Relaxed surfaces of Ag2Cd2GaAsSe6 (Cm)

Miller indices refer to the conventional cell with roughly a = 7.3 Å, b = 12.3 Å, c = 7.2 Å, beta = 97.0°. A slab's termination, or an adsorbate's site, needn't be the most stable one. Unless it was free, the lattice is the bulk crystal's, which may come from another functional.

A (100) slab (6 Ag, 3 As, 6 Cd, 3 Ga and 18 Se atoms), relaxed in r2SCAN with the first 12 atoms held:
36
Lattice="7.4047 0 0 0 12.2559 0 0 0 23.283" pbc="T T F"
As 0.638 6.128 10.684
Ag 0.309 1.884 10.918
Ag 0.309 10.372 10.918
Se 5.069 6.128 11.453
Se 5.093 1.96 11.551
Se 5.093 10.295 11.551
Se 1.175 4.203 12.06
Se 1.175 8.052 12.06
Se 1.735 0 12.261
Cd 3.774 4.106 12.519
Cd 3.774 8.149 12.519
Ga 4.151 0 12.599
As 0.866 0 7.361
Se 5.838 0 7.668
Se 5.329 4.255 7.825
Se 5.329 8 7.825
Ag 0.391 3.996 8.396
Ag 0.391 8.259 8.396
Se 1.768 1.817 8.678
Se 1.768 10.439 8.678
Se 2.092 6.128 8.75
Cd 4.554 2.025 8.907
Cd 4.554 10.231 8.907
Ga 4.559 6.128 9.091
As 0.066 0 14.078
Ag 0.25 4.299 14.524
Ag 0.25 7.957 14.524
Se 4.461 0 15.008
Se 4.454 4.237 15.151
Se 4.454 8.019 15.151
Cd 2.946 2.116 15.336
Cd 2.946 10.14 15.336
Ga 3.058 6.128 15.525
Se 0.431 1.849 15.606
Se 0.431 10.407 15.606
Se 0.901 6.128 16.279
